Relaxed structures: I41/amd Sn(100) on I4/mcm Ni2B(101)

6 cells of Sn(100) on 7 of Ni2B(101), with [001] along [10-1]; the film is strained by +1.5% and −1.6% in the plane and +0.5% along its normal. The learned potential PET-MAD placed the film on the substrate, for up to three pairs of terminations. DFT then relaxed up to 6 Å on each side of the interface, with the rest of the substrate held and the rest of the film rigid, and the same atoms of each slab alone.

The interface (B49Ni98Sn48), relaxed in r2SCAN+rVV10:
195
Lattice="5.1463 3.9169 0 -13.0074 11.7508 0 0 0 34.56" pbc="T T F"
Ni -2.074 3.551 6.868
Ni 1.99 3.551 6.868
Ni -5.055 7.468 6.868
Ni -0.991 7.468 6.868
Ni -12.1 11.385 6.868
Ni -8.036 11.385 6.868
Ni -3.973 11.385 6.868
B 1.901 1.458 7.11
B -5.144 5.375 7.11
B -1.08 5.375 7.11
B 2.984 5.375 7.11
B -8.125 9.292 7.11
B -4.061 9.292 7.11
B -7.042 13.209 7.11
Ni -0.089 1.906 7.265
Ni -3.071 5.823 7.265
Ni 0.993 5.823 7.265
Ni -10.116 9.74 7.265
Ni -6.052 9.74 7.265
Ni -1.988 9.74 7.265
Ni -9.033 13.657 7.265
Ni -4.189 4.017 8.338
Ni -0.126 4.017 8.338
Ni 3.938 4.017 8.338
Ni -7.171 7.934 8.338
Ni -3.107 7.934 8.338
Ni -10.152 11.851 8.338
Ni -6.088 11.851 8.338
B 0.813 0.631 8.602
B -2.169 4.548 8.602
B 1.895 4.548 8.602
B -9.214 8.465 8.602
B -5.15 8.464 8.602
B -1.086 8.464 8.602
B -8.131 12.381 8.602
Ni -2.211 2.434 8.93
Ni 1.853 2.434 8.93
Ni -5.192 6.351 8.93
Ni -1.128 6.351 8.93
Ni -8.173 10.268 8.93
Ni -4.109 10.268 8.93
Ni -7.091 14.185 8.93
Ni -0.211 1.886 9.98
Ni -3.192 5.803 9.98
Ni 0.872 5.803 9.98
Ni -10.237 9.72 9.98
Ni -6.173 9.72 9.98
Ni -2.109 9.72 9.98
Ni -9.154 13.637 9.98
B -3.251 3.714 10.22
B 0.812 3.714 10.22
B 4.876 3.714 10.22
B -6.233 7.631 10.22
B -2.169 7.631 10.22
B -9.214 11.548 10.22
B -5.15 11.548 10.22
Ni -1.215 4.211 10.482
Ni 2.849 4.211 10.482
Ni -8.26 8.128 10.482
Ni -4.196 8.128 10.482
Ni -0.132 8.128 10.482
Ni -11.241 12.045 10.482
Ni -7.177 12.045 10.482
Ni -2.307 2.379 11.563
Ni 1.757 2.379 11.563
Ni -5.288 6.296 11.563
Ni -1.224 6.296 11.563
Ni -8.269 10.213 11.563
Ni -4.205 10.213 11.563
Ni -7.187 14.13 11.563
B -0.275 2.884 11.823
B 3.789 2.884 11.823
B -7.32 6.801 11.823
B -3.256 6.801 11.823
B 0.808 6.801 11.823
B -10.301 10.718 11.823
B -6.237 10.718 11.823
Ni -0.329 0.791 12.084
Ni -3.311 4.708 12.084
Ni 0.753 4.708 12.084
Ni -6.292 8.625 12.084
Ni -2.228 8.625 12.084
Ni -9.273 12.542 12.084
Ni -5.209 12.542 12.084
Ni -1.303 4.15 13.147
Ni 2.763 4.149 13.167
Ni -8.35 8.064 13.178
Ni -4.286 8.074 13.167
Ni -0.223 8.072 13.156
Ni -11.33 11.977 13.17
Ni -7.264 11.985 13.169
B -1.353 2.063 13.405
B 2.706 2.072 13.409
B -4.341 5.991 13.389
B -0.268 5.988 13.398
B -7.319 9.906 13.404
B -3.257 9.901 13.421
B -6.236 13.817 13.427
Ni 0.682 2.55 13.685
Ni -6.369 6.469 13.688
Ni -2.294 6.489 13.67
Ni 1.776 6.478 13.681
Ni -9.34 10.381 13.695
Ni -5.278 10.39 13.693
Ni -8.255 14.317 13.691
Ni 0.668 4.641 14.702
Ni -3.414 4.654 14.701
Ni -6.418 8.565 14.734
Ni -2.344 8.558 14.748
Ni -9.381 12.481 14.711
Ni -0.437 0.728 14.756
Ni -5.314 12.474 14.751
B 1.608 1.241 15.047
B -5.429 5.138 15.048
B -1.34 5.149 14.989
B -7.332 12.994 15.042
B 2.701 5.149 15.056
B -8.413 9.06 15.077
B -4.361 9.069 15.065
Ni -1.377 3.042 15.267
Ni 2.683 3.042 15.297
Ni -4.385 6.937 15.276
Ni -0.249 6.955 15.27
Ni -11.393 10.888 15.32
Ni -7.337 10.862 15.299
Ni -3.275 10.862 15.321
Ni -2.316 6.4 16.324
B -2.412 4.387 16.403
B 1.635 4.382 16.43
B -5.403 8.226 16.396
B -1.322 8.22 16.438
B -8.38 12.172 16.391
B 0.548 0.464 16.474
Ni 0.618 2.49 16.471
Ni -6.373 6.317 16.52
Ni 1.78 6.414 16.513
Ni -9.347 10.29 16.517
Ni -5.307 10.312 16.513
B -4.336 12.165 16.463
Ni -8.283 14.248 16.496
Ni -0.373 4.838 16.849
Ni -4.415 4.752 16.876
Ni -7.403 8.649 16.947
Ni -3.375 8.639 16.944
Ni -6.366 12.65 16.919
Ni -10.379 12.714 16.892
Ni 3.68 4.807 16.951
Sn -1.507 3.159 18.34
Sn 2.139 3.047 18.421
Sn -11.247 10.85 18.35
Sn -2.898 10.569 18.522
Sn 0.338 6.5 18.604
Sn -2.671 6.847 18.734
Sn -5.365 8.585 18.769
Sn -8.548 12.836 18.796
Sn -8.309 9.874 18.958
Sn -5.279 5.527 19.083
Sn -5.64 11.581 19.079
Sn -0.543 0.583 19.387
Sn -1.69 3.856 21.54
Sn 0.956 2.317 21.628
Sn 0.817 5.992 21.554
Sn -2.63 10.464 21.729
Sn -2.605 6.782 21.774
Sn -5.078 8.575 21.825
Sn -11.094 11.169 21.814
Sn -8.455 13.275 21.805
Sn -5.264 4.901 21.918
Sn -8.668 9.408 21.859
Sn -6.176 11.352 21.94
Sn 3.222 4.235 21.953
Sn 1.386 2.688 24.783
Sn -2.075 3.661 24.781
Sn 3.96 4.646 24.783
Sn -4.665 5.299 24.783
Sn 0.498 5.619 24.781
Sn -2.092 7.257 24.783
Sn -5.553 8.231 24.781
Sn -8.143 9.869 24.783
Sn -2.98 10.189 24.781
Sn -11.604 10.842 24.781
Sn -5.57 11.827 24.783
Sn -9.031 12.8 24.781
Sn 1.008 2.405 27.727
Sn -1.708 3.947 27.726
Sn 3.581 4.363 27.727
Sn -5.044 5.016 27.727
Sn 0.865 5.905 27.726
Sn -2.47 6.975 27.727
Sn -5.186 8.516 27.726
Sn -8.522 9.586 27.727
Sn -2.613 10.475 27.726
Sn -11.237 11.128 27.726
Sn -5.948 11.544 27.727
Sn -8.664 13.086 27.726

The strained slab of I41/amd Sn(100) alone (Sn48), relaxed in r2SCAN+rVV10:
48
Lattice="5.1463 3.9169 0 -13.0074 11.7508 0 0 0 22.4" pbc="T T F"
Sn 1.309 2.658 6.75
Sn -1.957 3.769 6.745
Sn -4.752 5.265 6.75
Sn 0.617 5.727 6.746
Sn -2.178 7.222 6.749
Sn -5.422 8.344 6.742
Sn -8.226 9.83 6.748
Sn -2.85 10.302 6.742
Sn -11.483 10.946 6.745
Sn -5.654 11.79 6.747
Sn -8.911 12.905 6.745
Sn 3.884 4.615 6.751
Sn 1.019 2.421 9.695
Sn -1.667 4.008 9.691
Sn 3.593 4.379 9.696
Sn -5.03 5.035 9.696
Sn 0.906 5.965 9.691
Sn -2.458 6.995 9.695
Sn -5.148 8.573 9.69
Sn -8.505 9.602 9.695
Sn -2.574 10.531 9.689
Sn -11.194 11.185 9.691
Sn -5.932 11.562 9.694
Sn -8.622 13.143 9.691
Sn 1.412 2.735 12.677
Sn -2.049 3.708 12.675
Sn 3.985 4.694 12.677
Sn -4.639 5.346 12.677
Sn 0.524 5.667 12.675
Sn -2.066 7.305 12.677
Sn -5.527 8.278 12.675
Sn -8.117 9.916 12.677
Sn -2.954 10.237 12.675
Sn -11.578 10.889 12.675
Sn -5.544 11.875 12.677
Sn -9.005 12.848 12.675
Sn 1.034 2.452 15.621
Sn -1.682 3.994 15.619
Sn 3.607 4.411 15.621
Sn -5.018 5.064 15.621
Sn 0.891 5.953 15.619
Sn -2.445 7.022 15.621
Sn -5.16 8.564 15.619
Sn -8.496 9.633 15.621
Sn -2.587 10.522 15.619
Sn -11.211 11.175 15.619
Sn -5.923 11.592 15.621
Sn -8.638 13.134 15.619
